Relaxed surfaces of BaPbTe2 (Fd-3m)

Miller indices refer to the conventional cell with roughly a = 13.6 Å. A slab's termination, or an adsorbate's site, needn't be the most stable one. Unless it was free, the lattice is the bulk crystal's, which may come from another functional.

A (100) slab (8 Ba, 8 Pb and 16 Te atoms), relaxed in r2SCAN:
32
Lattice="9.6278 0 0 0 9.6278 0 0 0 26.1732" pbc="T T F"
Te 0.115 0 7.925
Te 4.699 0 7.925
Ba 7.221 2.411 7.962
Ba 7.221 7.216 7.962
Te 0.083 4.814 8.064
Te 4.731 4.814 8.064
Pb 2.407 2.357 8.238
Pb 2.407 7.27 8.238
Pb 4.93 4.814 11.18
Pb 9.512 4.814 11.18
Te 2.407 2.493 11.293
Te 2.407 7.135 11.293
Ba 4.841 0 11.354
Ba 9.601 0 11.354
Te 7.221 2.54 11.374
Te 7.221 7.088 11.374
Ba 2.407 2.434 14.819
Te 4.947 4.814 14.8
Te 9.494 4.814 14.8
Ba 2.407 7.194 14.819
Te 4.9 0 14.88
Te 9.542 0 14.88
Pb 7.221 2.523 14.994
Pb 7.221 7.105 14.994
Pb 0.05 0 17.935
Pb 4.764 0 17.935
Te 7.221 2.324 18.109
Te 7.221 7.304 18.109
Te 2.407 2.292 18.249
Ba 4.818 4.814 18.211
Ba 9.623 4.814 18.211
Te 2.407 7.336 18.249

A (210) slab (16 Ba, 16 Pb and 32 Te atoms), relaxed in r2SCAN:
64
Lattice="13.6157 0 0 -6.8079 15.2229 0 0 0 26.6725" pbc="T T F"
Te 6.903 1.591 7.956
Te 3.389 9.118 7.973
Ba 6.828 9.346 8.041
Te -3.35 9.354 8.016
Te 0.035 1.51 8.099
Ba 3.435 1.579 8.067
Pb -0.034 9.306 8.347
Pb 10.006 1.731 8.363
Te 3.301 4.598 9.497
Te -0.065 12.085 9.505
Ba 3.413 12.162 9.466
Pb 0.137 4.172 9.617
Ba 6.774 4.535 9.621
Te 10.227 4.426 9.661
Pb -3.431 11.899 9.741
Te 6.897 12.24 9.66
Pb 3.468 7.773 10.724
Pb 0.138 0.084 10.84
Te 0.059 7.648 10.887
Ba 10.197 7.632 10.945
Ba 6.783 0.015 11.002
Te 10.253 0.133 10.961
Te 6.714 7.722 10.974
Te -3.485 15.209 11.041
Pb 6.686 10.727 12.42
Te -0.058 3.001 12.461
Te 3.518 10.584 12.468
Ba 3.426 3.078 12.609
Pb 10.096 3.087 12.568
Ba 0.06 10.631 12.635
Te -3.448 10.727 12.578
Te 6.898 3.095 12.685
Ba 0.06 6.114 14.037
Te 6.898 13.651 13.987
Te 10.168 6.018 14.095
Pb -3.52 13.658 14.105
Ba 3.426 13.667 14.064
Te 3.518 6.162 14.205
Te -0.058 13.744 14.211
Pb 6.686 6.018 14.253
Te 10.131 1.536 15.631
Te 3.445 1.389 15.711
Ba -0.025 1.508 15.671
Te 6.714 9.023 15.699
Ba -3.418 9.113 15.728
Pb 6.945 1.438 15.833
Te 0.059 9.097 15.786
Pb 3.468 8.972 15.949
Pb 10.185 4.846 16.931
Te 6.897 4.505 17.013
Te -3.389 12.319 17.011
Ba 6.774 12.21 17.051
Pb 0.137 12.573 17.056
Ba 3.413 4.583 17.206
Te -0.065 4.66 17.168
Te 3.301 12.148 17.176
Pb -0.034 7.439 18.326
Pb -3.61 15.014 18.309
Te 6.843 0.013 18.573
Ba 6.828 7.399 18.631
Ba 3.435 15.166 18.606
Te 10.265 7.392 18.657
Te 3.389 7.627 18.699
Te -6.713 15.154 18.717
